Relaxed point defects in Hf2B3 (Cmcm)

Each is one defect in a periodic cell, named by the atoms that it adds and removes. Nearby atoms may have rearranged, and its site needn't be the most stable one. Unless it was free, the lattice is the bulk crystal's, which may come from another functional.

One interstitial N atom (B54Hf36N), relaxed in LDA with the lattice free:
91
Lattice="0 0 -9.3785 5.1266 10.0207 0 20.5063 20.0414 -0.0001" pbc="T T T"
B 1.704 3.149 -8.604
Hf 5.075 6.001 -8.574
B 6.827 7.739 -8.609
B 6.829 9.556 -8.609
Hf 8.539 11.327 -8.621
B 10.247 13.169 -8.604
Hf 13.666 15.981 -8.597
B 15.378 17.759 -8.609
B 15.376 19.576 -8.609
B 18.792 19.632 -8.618
Hf 17.088 21.401 -8.613
Hf 20.497 21.401 -8.613
B 18.792 23.252 -8.606
Hf 22.256 26.042 -8.574
B 23.919 27.898 -8.642
B 1.667 2.211 -7.041
Hf 3.413 3.806 -7.041
N 3.413 5.727 -7.041
B 6.812 6.816 -7.041
Hf 8.539 8.644 -7.041
Hf 5.145 8.721 -7.041
B 6.835 10.452 -7.041
B 10.243 10.452 -7.041
B 10.285 12.232 -7.041
Hf 11.952 14.058 -7.041
B 15.393 16.837 -7.041
Hf 17.06 18.742 -7.041
B 18.792 20.52 -7.041
B 18.792 22.325 -7.041
Hf 20.506 24.079 -7.041
B 23.919 27.182 -7.041
B 1.704 3.149 -5.477
Hf 5.075 6.001 -5.508
B 6.827 7.739 -5.473
B 6.829 9.556 -5.473
Hf 8.539 11.327 -5.461
B 10.247 13.169 -5.477
Hf 13.666 15.981 -5.485
B 15.378 17.759 -5.473
B 15.376 19.576 -5.473
B 18.792 19.632 -5.463
Hf 17.088 21.401 -5.469
Hf 20.497 21.401 -5.469
B 18.792 23.252 -5.476
Hf 22.256 26.042 -5.508
B 23.919 27.898 -5.44
B 1.702 2.255 -3.91
Hf 3.413 4.019 -3.898
B 6.819 6.807 -3.915
Hf 8.539 8.649 -3.915
Hf 5.128 8.673 -3.907
B 6.828 10.461 -3.908
B 10.251 10.461 -3.908
B 10.25 12.276 -3.91
Hf 11.945 14.076 -3.921
B 15.386 16.828 -3.915
Hf 17.077 18.694 -3.907
B 18.792 20.511 -3.906
B 18.792 22.326 -3.909
Hf 20.513 24.097 -3.921
B 23.919 26.891 -3.924
B 1.71 3.19 -2.352
Hf 5.112 5.965 -2.352
B 6.827 7.736 -2.352
B 6.83 9.558 -2.352
Hf 8.539 11.361 -2.352
B 10.242 13.211 -2.352
Hf 13.666 15.979 -2.352
B 15.377 17.757 -2.352
B 15.375 19.578 -2.352
B 18.792 19.598 -2.352
Hf 17.084 21.403 -2.352
Hf 20.501 21.403 -2.352
B 18.792 23.259 -2.352
Hf 22.22 26.006 -2.352
B 23.919 27.794 -2.352
B 1.702 2.255 -0.793
Hf 3.413 4.019 -0.805
B 6.819 6.808 -0.788
Hf 8.539 8.649 -0.789
Hf 5.128 8.673 -0.797
B 6.828 10.461 -0.795
B 10.251 10.461 -0.795
B 10.25 12.276 -0.793
Hf 11.945 14.076 -0.782
B 15.386 16.828 -0.788
Hf 17.077 18.694 -0.797
B 18.792 20.511 -0.797
B 18.792 22.326 -0.794
Hf 20.513 24.097 -0.782
B 23.919 26.891 -0.779
